Relaxed point defects in TiHf3B8O20 (P1)

Each is one defect in a periodic cell, named by the atoms that it adds and removes. Nearby atoms may have rearranged, and its site needn't be the most stable one. Unless it was free, the lattice is the bulk crystal's, which may come from another functional.

One interstitial Hf atom (B32Hf13O80Ti4, charge +4), loosely relaxed in r2SCAN:
129
Lattice="8.6868 6.8408 -0.0159 -8.7359 6.903 -0.0259 -0.0974 6.845 8.9087" pbc="T T T"
Hf -4.35 7.273 0.128
O -3.528 9.378 0.189
O 0.96 2.796 0.258
O 5.337 9.629 0.298
O 0.967 9.653 0.281
O -2.967 5.54 0.409
O 1.505 5.335 0.5
O 5.857 5.263 0.525
O 1.457 12.218 0.495
B 2.003 8.726 0.683
B 6.383 8.689 0.691
B -6.817 8.795 0.704
B -2.243 8.787 0.656
O -7.429 7.639 1.33
O 1.35 7.589 1.377
O 5.704 7.552 1.355
B 1.97 6.287 1.5
B 6.326 6.252 1.518
O -2.904 7.608 1.502
Hf -4.45 11.106 1.52
Hf -0.055 11.056 1.531
B 1.839 13.182 1.497
Hf -0.02 4.195 1.556
B -2.318 6.244 1.606
O -0.94 6.231 1.634
O 3.398 6.27 1.628
O -5.356 6.402 1.618
O -5.762 9.255 1.645
O -1.415 9.354 1.64
Hf 4.333 10.91 1.591
O -0.992 13.165 1.629
O 2.982 9.214 1.696
O 7.35 9.186 1.695
O -3.088 5.709 2.746
O -3.134 12.667 2.735
O 1.226 12.69 2.737
O 1.246 5.787 2.754
Ti 4.329 7.564 2.929
O 0.848 9.609 2.868
O 5.23 9.562 2.884
O -7.855 9.664 2.857
B -6.455 9.706 2.939
O -3.52 9.678 2.859
Ti 0.022 7.579 2.993
B 2.267 9.649 2.956
B 6.665 9.616 2.957
B -2.088 9.709 2.953
Ti -0.128 14.469 2.962
O -1.468 4.113 3.15
O -5.885 11.041 3.076
O -1.501 11.034 3.126
O 2.827 11.023 3.079
Ti -4.437 7.714 3.236
B -2.132 12.183 3.738
B 2.195 12.172 3.735
B -2.103 5.269 3.781
B 2.212 5.293 3.753
O -1.531 8.747 3.895
O -5.888 8.8 3.947
O 2.837 8.751 3.94
O -1.543 15.595 3.912
O -1.057 6.217 4.137
O 3.293 6.205 4.099
O -1.084 13.113 4.128
O 3.278 13.103 4.133
O -3.458 14.395 4.641
O 0.903 14.409 4.649
O 0.922 7.53 4.658
O -3.401 7.551 4.708
O -2.905 11.847 4.933
O 1.401 11.832 4.902
O 5.804 11.839 4.974
O -7.26 11.893 4.952
B 2.003 8.424 5.069
B -2.279 8.473 5.105
B -2.379 15.289 5.053
B 1.953 15.306 5.098
O 5.709 9.548 5.73
O 1.336 16.455 5.746
O -2.981 9.577 5.755
O 1.378 9.554 5.789
Hf -4.457 12.901 5.801
Hf -0.115 6.065 5.95
B -6.759 10.928 5.922
B -2.408 10.894 5.922
B 1.884 10.906 5.898
B 6.32 10.866 5.918
Hf -0.074 12.968 5.923
O -5.343 10.949 6.024
O -0.999 10.922 6.038
O 7.723 10.883 6.039
O 3.322 10.985 5.963
Hf 4.247 12.968 5.984
O -1.383 7.924 6.141
O 2.937 7.858 6.118
O -1.432 14.805 6.114
O 2.927 14.787 6.12
Hf 4.204 9.675 7.202
O 5.581 11.289 7.207
O -7.437 11.394 7.207
O -3.13 11.354 7.19
O 1.211 11.36 7.178
O -3.523 14.288 7.242
O 0.825 7.422 7.266
B 2.192 7.434 7.333
O 5.161 14.34 7.274
O 0.804 14.359 7.256
B -2.113 7.452 7.427
Hf -4.444 9.532 7.398
Hf -0.144 9.542 7.374
B -2.037 14.321 7.356
B 2.212 14.326 7.403
Hf -0.075 16.409 7.367
O -1.511 13.002 7.516
O 2.806 13.005 7.548
O 7.147 12.968 7.55
O -5.806 13.06 7.672
B 6.56 11.821 8.244
B -2.164 11.881 8.189
B 2.174 11.867 8.217
B -6.527 11.832 8.276
O -1.616 8.379 8.416
O -1.601 15.22 8.407
O 2.707 15.249 8.401
O -6.024 15.271 8.365
O 3.258 10.947 8.574
O -1.123 17.82 8.587
O -5.443 10.979 8.668
O -1.171 10.983 8.672

One interstitial Hf atom (B32Hf13O80Ti4, charge +3, atomic moments summing to 0.9 μB), loosely relaxed in r2SCAN:
129
Lattice="8.6868 6.8408 -0.0159 -8.7359 6.903 -0.0259 -0.0974 6.845 8.9087" pbc="T T T"
Hf -4.342 7.283 0.16
O -3.522 9.377 0.189
O 0.955 2.787 0.254
O 5.335 9.632 0.293
O 0.974 9.66 0.282
O -2.97 5.529 0.405
O 1.517 5.332 0.505
O 5.857 5.266 0.524
O 1.445 12.219 0.486
B 2.001 8.721 0.682
B 6.38 8.692 0.692
B -6.815 8.799 0.713
B -2.226 8.784 0.651
O -7.42 7.634 1.337
O 1.337 7.589 1.365
O 5.708 7.555 1.354
B 1.968 6.295 1.501
B 6.33 6.255 1.518
O -2.836 7.602 1.457
Hf -4.449 11.105 1.521
Hf -0.054 11.058 1.533
B 1.841 13.17 1.496
Hf -0.017 4.189 1.554
B -2.298 6.238 1.591
O -0.919 6.204 1.626
O 3.396 6.292 1.635
O -5.361 6.355 1.597
O -1.4 9.366 1.632
Hf 4.327 10.91 1.591
O -0.988 13.168 1.628
O 2.984 9.2 1.699
O 7.346 9.195 1.693
O -5.778 9.263 1.655
O -3.075 5.709 2.73
O -3.125 12.674 2.736
O 1.225 12.684 2.736
O 1.247 5.801 2.758
O -3.508 9.747 2.813
Ti 4.325 7.569 2.925
O 0.847 9.596 2.872
O 5.229 9.57 2.884
O -7.867 9.664 2.859
B -2.094 9.724 2.943
Ti 0.004 7.587 2.995
B 2.266 9.639 2.957
B 6.665 9.619 2.957
B -6.462 9.709 2.96
Ti -0.115 14.473 2.968
O -1.477 11.038 3.137
O 2.814 11.011 3.065
O -5.9 11.056 3.064
O -1.459 4.112 3.151
Ti -4.47 7.692 3.173
B -2.125 12.183 3.739
B 2.197 12.162 3.748
B -2.105 5.268 3.776
B 2.213 5.301 3.753
O -1.565 8.733 3.878
O 2.834 8.751 3.95
O -1.548 15.593 3.909
O -5.896 8.85 3.978
O -1.054 6.215 4.136
O 3.297 6.207 4.108
O -1.081 13.116 4.133
O 3.252 13.062 4.157
O -3.461 14.395 4.647
O 0.919 7.532 4.663
O 0.906 14.415 4.65
O -3.392 7.511 4.766
O -2.906 11.847 4.932
O 1.376 11.802 4.897
O -7.265 11.898 4.949
O 5.807 11.816 4.961
B -2.328 8.429 5.095
B 2.001 8.421 5.077
B -2.382 15.284 5.052
B 1.965 15.324 5.095
O 5.714 9.542 5.735
O 1.371 9.545 5.8
O -2.992 9.575 5.753
Hf -4.451 12.898 5.81
O 1.329 16.463 5.762
B -6.762 10.937 5.922
B -2.413 10.884 5.916
B 1.881 10.9 5.902
B 6.323 10.862 5.914
Hf -0.068 12.965 5.924
Hf -0.123 6.072 5.952
O -1.005 10.92 6.04
O 7.726 10.884 6.041
O -5.348 10.957 6.026
O 3.316 10.971 5.957
Hf 4.266 12.991 5.954
O -1.379 7.937 6.149
O 2.937 7.854 6.127
O -1.434 14.797 6.11
O 2.924 14.803 6.13
Hf 4.203 9.683 7.205
O 5.588 11.286 7.205
O -7.437 11.41 7.206
O -3.134 11.354 7.187
O 1.209 11.358 7.182
O 0.832 7.417 7.276
B -6.535 14.335 7.319
O -3.523 14.292 7.258
O 0.802 14.359 7.258
O 5.158 14.353 7.31
B -2.119 7.463 7.432
Hf -4.444 9.515 7.384
Hf -0.156 9.539 7.368
B -2.037 14.324 7.355
B 2.215 14.325 7.398
Hf -0.07 16.42 7.371
O -1.511 13.004 7.521
O 2.807 13.007 7.541
O 7.139 12.974 7.546
O -5.793 13.062 7.682
B 6.558 11.824 8.243
B -2.168 11.879 8.186
B 2.183 11.871 8.212
B -6.525 11.836 8.276
O -1.609 8.379 8.426
O -1.588 15.239 8.388
O 2.704 15.245 8.404
O -6.016 15.274 8.374
O 3.261 10.944 8.567
O -1.117 17.831 8.589
O -5.448 10.973 8.668
O -1.173 10.981 8.666

One interstitial Ti atom (B32Hf12O80Ti5, charge +4), loosely relaxed in r2SCAN:
129
Lattice="8.6868 6.8408 -0.0159 -8.7359 6.903 -0.0259 -0.0974 6.845 8.9087" pbc="T T T"
O 0.955 2.762 0.264
O 0.949 9.614 0.272
O 5.34 9.632 0.324
O -3.431 9.675 0.267
O 1.433 12.241 0.417
O 1.487 5.343 0.488
O -2.863 5.38 0.506
O 5.865 5.36 0.48
B 1.983 8.704 0.701
B 6.396 8.693 0.703
B -6.73 8.769 0.651
B -2.375 8.776 0.668
O -7.352 7.642 1.411
O -3.008 7.624 1.396
O 1.36 7.563 1.409
O 5.7 7.585 1.382
Hf -4.417 11.183 1.368
Hf -0.042 4.204 1.52
B -2.35 6.32 1.488
B 1.987 6.26 1.507
B 6.322 6.292 1.513
Hf -0.011 11.042 1.485
B 1.867 13.149 1.456
O -5.356 6.259 1.57
O -0.948 6.313 1.642
O 3.408 6.259 1.62
O -5.77 9.358 1.638
Hf 4.319 11.003 1.552
O -0.993 13.209 1.632
O -1.333 2.363 1.708
O 2.98 9.213 1.672
O -1.407 9.298 1.654
O 1.2 12.614 2.695
O -3.125 12.661 2.713
O 1.316 5.712 2.759
O -3.116 5.809 2.753
Ti -4.442 7.318 2.795
O 0.85 9.588 2.847
O -7.847 9.771 2.844
B 2.275 9.632 2.937
O 5.211 9.595 2.878
B -6.479 9.723 2.857
B -1.947 9.719 2.924
O -3.454 9.821 2.88
Ti -0.152 14.446 2.919
Ti 0.02 7.575 2.957
Ti 4.32 7.603 2.974
B 6.639 9.643 2.956
O -1.52 4.161 3.109
O -1.437 11.048 3.107
O 2.823 10.988 3.078
O -5.721 11.001 3.258
B 2.168 12.123 3.715
B -2.149 12.171 3.711
B -2.109 5.311 3.78
B 2.26 5.332 3.815
O 2.835 8.725 3.921
O -5.904 8.781 3.91
O -1.505 8.759 3.904
O -1.539 15.621 3.903
O -1.057 6.237 4.132
O 3.265 13.056 4.065
O 3.319 6.236 4.166
O -1.158 13.096 4.17
Ti -4.409 9.888 4.458
O -3.559 7.758 4.591
O 0.881 14.362 4.598
O 0.935 7.507 4.652
O -3.439 14.413 4.658
O -3.047 11.718 4.858
O 1.421 11.842 4.924
B -2.283 8.383 5.04
O -7.242 11.884 4.975
O 5.787 11.892 4.965
B 2.003 8.423 5.08
B -2.363 15.333 5.076
B 1.868 15.254 5.083
O 1.34 9.558 5.735
O 5.705 9.574 5.73
O 1.243 16.412 5.673
O -3.006 9.585 5.759
O -5.351 10.764 5.943
B -6.851 10.86 5.909
B 1.914 10.878 5.899
B 6.285 10.89 5.928
Hf -0.111 12.958 5.942
Hf -0.097 6.084 5.956
O -1.038 10.947 6.019
O 3.335 10.922 6.01
O 7.702 10.912 6.035
B -2.417 10.955 5.979
Hf 4.192 12.92 5.951
Hf -4.454 13.088 5.966
O -1.446 7.898 6.105
O 2.944 7.922 6.144
O -1.432 14.826 6.133
O 2.88 14.778 6.092
O 1.192 11.335 7.175
O 5.569 11.322 7.2
O -3.155 11.367 7.195
O 1.242 18.12 7.174
O 0.811 7.468 7.268
O 0.776 14.348 7.259
O 5.128 14.316 7.257
O -3.562 14.403 7.266
B -2.14 7.442 7.412
Hf -0.09 9.522 7.384
Hf 4.24 9.516 7.354
B -6.519 14.34 7.388
B -2.143 14.349 7.399
B 2.173 14.302 7.391
Hf -0.168 16.383 7.367
O -5.913 12.998 7.492
O -1.571 13.022 7.524
O 2.772 12.993 7.517
O 7.161 12.985 7.538
Hf -4.474 9.465 7.571
B 6.555 11.842 8.213
B -6.523 11.863 8.206
B -2.17 11.885 8.236
B 2.143 11.852 8.196
O -1.651 8.387 8.394
O -6.016 15.242 8.4
O 2.685 15.2 8.414
O -1.669 15.257 8.415
O -5.458 10.964 8.632
O -1.126 10.967 8.608
O 3.224 10.959 8.565
O -1.13 17.838 8.589

One interstitial Ti atom (B32Hf12O80Ti5, charge +3, atomic moments summing to 0.9 μB), loosely relaxed in r2SCAN:
129
Lattice="8.6868 6.8408 -0.0159 -8.7359 6.903 -0.0259 -0.0974 6.845 8.9087" pbc="T T T"
O 0.959 2.76 0.266
O 0.955 9.613 0.27
O 5.336 9.639 0.318
O -3.422 9.677 0.252
O 1.427 12.238 0.419
O 1.49 5.343 0.488
O -2.858 5.378 0.508
O 5.864 5.36 0.48
B 1.989 8.704 0.702
B 6.388 8.702 0.7
B -6.728 8.762 0.655
B -2.37 8.769 0.664
O -7.352 7.634 1.401
O -3.009 7.627 1.363
O 1.363 7.563 1.412
O 5.698 7.587 1.381
Hf -4.408 11.166 1.383
Hf -0.047 4.205 1.522
B -2.365 6.33 1.496
B 1.987 6.259 1.512
B 6.321 6.293 1.512
Hf -0.005 11.044 1.487
B 1.893 13.145 1.457
O -5.358 6.238 1.565
O -0.951 6.322 1.643
O 3.409 6.259 1.625
O -5.766 9.335 1.647
O -1.387 9.29 1.649
Hf 4.313 11.034 1.553
O -0.994 13.214 1.629
O -1.341 2.371 1.702
O 2.982 9.219 1.673
O 1.203 12.621 2.703
O -3.119 12.66 2.713
O 1.314 5.706 2.757
O -3.114 5.82 2.751
Ti -4.457 7.401 2.805
O 0.855 9.593 2.849
O -7.861 9.763 2.833
O -3.422 9.842 2.82
B 2.279 9.635 2.938
O 5.209 9.603 2.879
B -6.487 9.706 2.87
B -1.956 9.733 2.909
Ti -0.143 14.44 2.919
Ti 0.001 7.584 2.951
Ti 4.32 7.601 2.971
B 6.635 9.647 2.953
O -1.52 4.163 3.111
O 2.822 10.989 3.088
O -1.416 11.055 3.103
O -5.73 10.986 3.245
B 2.178 12.135 3.726
B -2.142 12.167 3.712
B -2.121 5.322 3.766
B 2.263 5.31 3.808
O 2.835 8.721 3.92
O -5.965 8.754 3.913
O -1.509 8.773 3.906
O -1.545 15.62 3.897
O -1.057 6.241 4.129
O 3.265 13.055 4.087
O 3.32 6.222 4.163
O -1.155 13.099 4.168
Ti -4.392 9.824 4.449
O 0.933 7.505 4.649
O -3.559 7.785 4.614
O 0.853 14.358 4.619
O -3.445 14.41 4.656
O -3.031 11.715 4.858
O 1.416 11.838 4.929
O -7.242 11.874 4.971
O 5.787 11.895 4.963
B -2.279 8.403 5.057
B 2.001 8.417 5.078
B -2.367 15.331 5.069
B 1.856 15.255 5.077
O 1.341 9.553 5.738
O 5.702 9.574 5.725
O 1.233 16.409 5.688
O -2.979 9.582 5.801
Hf -0.096 6.08 5.949
B -6.839 10.854 5.915
B 1.914 10.875 5.901
B 6.283 10.892 5.924
Hf 4.19 12.929 5.939
Hf -0.114 12.96 5.945
O -5.36 10.764 5.963
O 3.334 10.919 6.012
O 7.699 10.912 6.032
B -2.414 10.95 5.98
O -1.031 10.953 6.026
Hf -4.454 13.063 5.961
O -1.433 7.892 6.108
O 2.943 7.914 6.14
O -1.438 14.824 6.127
O 2.871 14.78 6.097
O 1.197 11.328 7.179
O 5.571 11.321 7.198
O -3.157 11.385 7.194
O 1.232 18.131 7.175
O 0.812 7.464 7.267
O 0.777 14.346 7.267
O 5.131 14.313 7.257
O -3.563 14.394 7.258
B -2.139 7.439 7.412
Hf -0.093 9.522 7.387
Hf 4.245 9.515 7.358
B -6.517 14.336 7.385
B -2.144 14.349 7.394
B 2.176 14.303 7.392
Hf -0.167 16.385 7.37
O -5.914 12.996 7.493
O -1.566 13.026 7.532
O 2.774 12.99 7.516
O 7.164 12.983 7.539
Hf -4.474 9.476 7.562
B 2.15 11.849 8.2
B 6.555 11.841 8.213
B -6.528 11.864 8.209
B -2.171 11.89 8.238
O -1.652 8.387 8.394
O -6.016 15.243 8.395
O 2.691 15.197 8.417
O -1.667 15.264 8.401
O -5.464 10.966 8.633
O -1.125 10.968 8.606
O 3.226 10.953 8.569
O -1.129 17.84 8.592

One interstitial B atom (B33Hf12O80Ti4, charge +3), loosely relaxed in r2SCAN:
129
Lattice="8.6868 6.8408 -0.0159 -8.7359 6.903 -0.0259 -0.0974 6.845 8.9087" pbc="T T T"
O 0.946 2.776 0.319
O -3.424 9.642 0.255
O 0.953 9.619 0.285
O 5.342 9.621 0.305
O 5.782 5.326 0.448
O -2.872 5.365 0.494
O 1.514 5.375 0.492
O 1.485 12.19 0.462
B -2.376 8.739 0.68
B 2.027 8.717 0.689
B 6.369 8.689 0.695
B -6.729 8.778 0.657
O -7.356 7.596 1.342
O -3.004 7.599 1.38
O 1.37 7.603 1.39
O 5.706 7.557 1.387
B 1.995 13.13 1.448
Hf -0.021 4.286 1.463
B 6.228 6.225 1.467
B -2.371 6.301 1.491
B 1.996 6.311 1.52
Hf -0.026 10.978 1.519
Hf 4.329 11.033 1.536
Hf -4.418 11.058 1.499
O -1.035 13.075 1.497
O -5.297 6.306 1.634
O -0.95 6.305 1.607
O 3.409 6.302 1.652
O 7.389 9.128 1.73
O -1.391 9.247 1.662
O 3.003 9.243 1.683
O -5.815 9.319 1.672
Ti -0.133 14.174 2.643
O -3.14 12.618 2.698
O 1.22 12.639 2.704
O -3.086 5.802 2.753
O 1.27 5.794 2.759
O -3.509 9.621 2.84
O 0.872 9.618 2.867
O 5.32 9.604 2.919
B -2.082 9.656 2.933
B 6.718 9.702 2.921
Ti -4.314 7.569 2.956
Ti -0.016 7.61 2.968
Ti 4.321 7.596 2.967
B -6.354 9.709 2.971
B 2.3 9.658 2.952
O -1.439 4.193 3.053
O -7.875 9.673 3.067
O -1.511 11.003 3.094
O 2.845 11.014 3.113
O -5.864 11.052 3.13
B -2.156 12.147 3.711
B -2.098 5.328 3.756
B 2.253 5.331 3.775
B 2.224 12.163 3.759
O -1.531 8.734 3.91
O 2.856 8.737 3.928
O -5.804 8.761 3.908
O -1.072 13.103 4.026
O -1.043 6.238 4.134
O 3.335 6.233 4.148
O 3.261 13.096 4.136
O -1.244 15.815 4.073
B 0.258 15.997 4.292
O 0.81 14.581 4.502
O -3.322 14.441 4.563
O -3.422 7.518 4.669
O 0.93 7.545 4.656
O 5.823 11.809 4.931
O -2.893 11.881 4.945
O -7.264 11.941 4.967
O 1.419 11.889 4.952
B 2.108 15.257 5.018
B -2.345 8.436 5.08
B 2.017 8.432 5.086
B -2.333 15.323 5.126
O 1.154 16.452 5.468
O -3.004 9.576 5.733
O 1.358 9.575 5.745
O 5.739 9.535 5.772
B -2.426 10.888 5.915
B 1.928 10.896 5.924
B 6.306 10.864 5.926
B -6.795 10.971 5.906
Hf 4.268 12.917 5.938
Hf -4.461 12.971 5.932
Hf -0.111 6.128 5.953
O -5.405 10.853 6.001
O -1.008 10.923 6.04
O 3.345 10.916 6.021
O 7.728 10.882 6.049
Hf -0.16 12.918 5.952
O -1.411 7.927 6.141
O 2.954 7.907 6.141
O -1.418 14.759 6.135
O 2.889 14.821 6.107
O -3.146 11.333 7.19
O 1.21 11.337 7.201
O 5.577 11.309 7.177
O -3.561 14.339 7.235
O 0.786 14.347 7.209
O 1.234 18.076 7.185
O 0.818 7.474 7.275
O 5.146 14.33 7.261
B -2.129 7.453 7.419
Hf -4.436 9.528 7.397
Hf -0.093 9.508 7.375
Hf 4.227 9.505 7.373
B -6.505 14.33 7.384
B -2.161 14.3 7.408
B 2.191 14.312 7.39
Hf -0.18 16.385 7.444
O -5.927 12.992 7.501
O -1.559 12.988 7.548
O 2.801 13.004 7.512
O 7.152 12.97 7.542
B -6.498 11.837 8.22
B 6.519 11.828 8.212
B -2.197 11.854 8.227
B 2.194 11.863 8.212
O -1.624 8.364 8.428
O -1.678 15.231 8.403
O 2.692 15.235 8.387
O -6.024 15.26 8.396
O 3.239 10.947 8.604
O -5.423 10.97 8.63
O -1.128 10.957 8.632
O -1.16 17.817 8.611

O in place of one Hf atom (B32Hf11O81Ti4, charge +2), loosely relaxed in r2SCAN:
128
Lattice="8.6868 6.8408 -0.0159 -8.7359 6.903 -0.0259 -0.0974 6.845 8.9087" pbc="T T T"
O 0.972 2.76 0.271
O -3.397 9.646 0.269
O 0.951 9.635 0.335
O 5.329 9.62 0.269
O 1.519 5.339 0.53
O 5.846 5.319 0.521
O -2.898 5.372 0.457
O 1.473 12.219 0.454
B -6.73 8.738 0.674
B -2.359 8.728 0.678
B 2 8.714 0.706
B 6.369 8.717 0.693
O -7.387 7.609 1.358
O -3.022 7.599 1.389
O 1.34 7.586 1.371
O 5.708 7.583 1.385
B -2.434 6.284 1.475
O -0.991 6.298 1.542
B 1.964 6.301 1.546
B 6.321 6.274 1.515
Hf 4.326 11.039 1.54
Hf -4.397 11.061 1.515
Hf -0.03 11.078 1.528
B 1.942 13.153 1.48
Hf 0.011 4.174 1.554
O -5.327 6.329 1.636
O -5.74 9.241 1.649
O -0.993 13.189 1.63
O -1.354 2.402 1.7
O 3.391 6.317 1.689
O -1.381 9.22 1.681
O 2.979 9.224 1.701
O -3.122 5.742 2.721
O 1.236 12.636 2.725
O -3.14 12.682 2.737
O 1.235 5.796 2.779
O -7.849 9.633 2.837
Ti -0.238 7.499 2.875
Ti -4.425 7.587 2.942
Ti 4.32 7.571 2.947
O 5.231 9.621 2.869
B -6.422 9.667 2.915
O -3.497 9.662 2.851
B -2.076 9.689 2.937
O 0.866 9.677 2.868
Ti -0.073 14.46 2.935
B 2.278 9.669 2.954
B 6.658 9.652 2.96
O -1.445 4.166 3.139
O -5.878 11.025 3.052
O -1.52 11.039 3.069
O 2.869 11.001 3.125
B -2.146 12.184 3.727
B 2.22 12.158 3.748
B 2.207 5.239 3.792
B -2.103 5.323 3.754
O -5.87 8.736 3.891
O 2.794 8.714 3.941
O -1.515 8.791 3.932
O -1.547 15.615 3.902
O -1.121 6.362 3.965
O -1.087 13.097 4.114
O 3.286 13.075 4.124
O 3.256 6.18 4.193
O -3.421 7.529 4.636
O -3.467 14.397 4.627
O 0.907 14.367 4.619
O 1.022 7.51 4.841
O -7.276 11.745 4.907
O 1.442 11.848 4.949
O -2.915 11.85 4.928
B -2.366 8.435 5.049
O 5.868 11.86 4.966
B 1.996 15.257 5.035
B -2.382 15.299 5.057
B 2.127 8.511 5.176
O 5.648 9.538 5.708
O -3.02 9.585 5.713
O 1.33 16.387 5.668
O 1.396 9.586 5.795
B -6.776 10.877 5.907
B -2.424 10.902 5.908
B 1.953 10.927 5.947
B 6.3 10.861 5.928
Hf -4.437 12.936 5.93
Hf 4.287 12.949 5.938
Hf -0.105 12.97 5.931
O 0.461 6.858 5.953
O -5.333 10.896 6.021
O -1.006 10.932 6.017
O 3.366 10.935 6.048
O -1.458 14.778 6.109
O 2.924 14.764 6.112
O -1.077 17.541 6.052
O 3.03 7.94 6.173
O -1.47 8.044 6.177
O 0.848 7.511 7.173
O -3.125 11.332 7.181
O 5.601 11.308 7.199
O 1.227 11.371 7.209
O 0.806 14.328 7.25
O 1.316 17.98 7.233
O -3.564 14.34 7.265
O 5.165 14.335 7.263
B -2.096 7.429 7.421
Hf -4.468 9.522 7.396
Hf 4.276 9.523 7.403
Hf -0.15 9.612 7.385
B -6.39 14.31 7.365
B -2.153 14.319 7.391
B 2.219 14.306 7.394
Hf -0.107 16.364 7.377
O -5.937 12.977 7.471
O -1.551 13.001 7.529
O 2.837 13.003 7.575
O 7.16 12.994 7.614
B -6.516 11.822 8.222
B -2.182 11.874 8.215
B 2.204 11.865 8.249
B 6.565 11.853 8.235
O -1.598 8.371 8.437
O -6.047 15.219 8.388
O -1.66 15.233 8.401
O 2.684 15.257 8.393
O 3.25 10.933 8.623
O -5.416 10.988 8.648
O -1.114 10.975 8.627
O -1.124 17.833 8.617

O in place of one Hf atom (B32Hf11O81Ti4, charge -2), loosely relaxed in r2SCAN:
128
Lattice="8.6868 6.8408 -0.0159 -8.7359 6.903 -0.0259 -0.0974 6.845 8.9087" pbc="T T T"
O 0.954 9.645 0.238
O -3.442 9.678 0.225
O 5.362 9.621 0.276
O 1.043 2.733 0.417
O 1.541 5.494 0.406
O 5.862 5.295 0.485
O -2.785 5.38 0.522
O 1.476 12.201 0.469
B 6.38 8.644 0.701
B -6.624 8.673 0.731
B 2.012 8.739 0.663
B -2.395 8.787 0.663
O 5.622 7.514 1.289
O -3.105 7.653 1.336
O -7.321 7.585 1.389
O 1.385 7.635 1.353
B 1.963 6.291 1.469
B 6.285 6.26 1.484
B -2.401 6.374 1.521
Hf -0.04 11.029 1.515
Hf 4.394 11.021 1.536
Hf -4.418 11.109 1.489
B 1.958 13.116 1.506
O 0.666 3.521 1.634
O -5.308 6.285 1.636
O 3.422 6.295 1.647
O 2.982 9.281 1.65
O -1.461 9.357 1.628
O -1.016 13.177 1.603
O -1.041 6.664 1.704
O -5.673 9.239 1.687
O 7.323 8.972 1.763
O 1.231 12.589 2.72
O -3.131 12.663 2.714
O -3.107 5.85 2.755
O 1.333 5.925 2.784
O -7.823 9.619 2.755
O 0.874 9.691 2.826
Ti 0.019 7.473 2.919
Ti -4.377 7.596 2.941
O 5.2 9.51 2.85
B 6.667 9.63 2.928
B -6.335 9.708 2.928
O -3.517 9.695 2.86
B -2.087 9.691 2.932
B 2.293 9.674 2.927
Ti -0.233 14.446 2.889
Ti 4.3 7.574 2.953
O -1.598 4.115 3.089
O -1.5 11.038 3.117
O 2.904 10.997 3.142
O -5.879 11.059 3.066
B -2.098 5.244 3.738
B 2.228 5.338 3.75
B 2.221 12.146 3.739
B -2.158 12.172 3.729
O 2.788 8.696 3.895
O -5.906 8.785 3.914
O -1.541 8.754 3.895
O -1.525 15.642 3.961
O -1.034 6.16 4.149
O -1.109 13.115 4.107
O 3.266 13.099 4.109
O 3.337 6.194 4.167
O -3.443 14.403 4.649
O 0.876 14.403 4.607
O 0.91 7.512 4.746
O -3.443 7.565 4.652
O -7.265 11.878 4.932
O -2.942 11.859 4.915
O 1.446 11.854 4.95
O 5.778 11.834 4.952
B 1.942 15.296 5.044
B 1.97 8.414 5.093
B -2.34 8.453 5.058
B -2.379 15.307 5.075
O 1.342 9.573 5.741
O 1.294 16.445 5.688
O 5.695 9.542 5.753
O -2.991 9.592 5.762
Hf -0.072 6.097 5.944
B -6.776 10.909 5.904
B -2.429 10.925 5.903
B 1.928 10.877 5.929
B 6.281 10.865 5.913
Hf -4.454 12.975 5.945
Hf -0.093 12.976 5.925
Hf 4.25 12.96 5.906
O -5.365 10.915 6.024
O 3.348 10.9 6.022
O 7.695 10.873 6.027
O -1.01 10.955 5.954
O -1.416 7.936 6.127
O -1.437 14.79 6.131
O 2.913 14.812 6.087
O 2.942 7.923 6.155
O 1.225 11.323 7.199
O 5.574 11.302 7.193
O -3.16 11.405 7.166
O 5.154 14.337 7.245
O 0.814 14.36 7.233
O 1.221 18.181 7.174
O 0.815 7.452 7.321
O -3.552 14.349 7.265
Hf -0.132 16.394 7.348
B -2.118 7.452 7.398
Hf 4.233 9.518 7.36
Hf -4.435 9.554 7.384
Hf -0.178 9.599 7.402
B -6.522 14.335 7.39
B -2.139 14.32 7.406
B 2.23 14.329 7.36
O -5.903 13.024 7.539
O 2.825 13.004 7.456
O 7.143 12.963 7.506
O -1.514 13.014 7.55
B -2.118 11.847 8.234
B 6.549 11.818 8.203
B -6.505 11.87 8.228
B 2.181 11.904 8.237
O -1.613 8.314 8.432
O 2.72 15.247 8.373
O -6.028 15.27 8.4
O -1.673 15.267 8.396
O -1.184 10.85 8.462
O -5.421 10.993 8.631
O 3.244 10.963 8.611
O -1.114 17.84 8.563
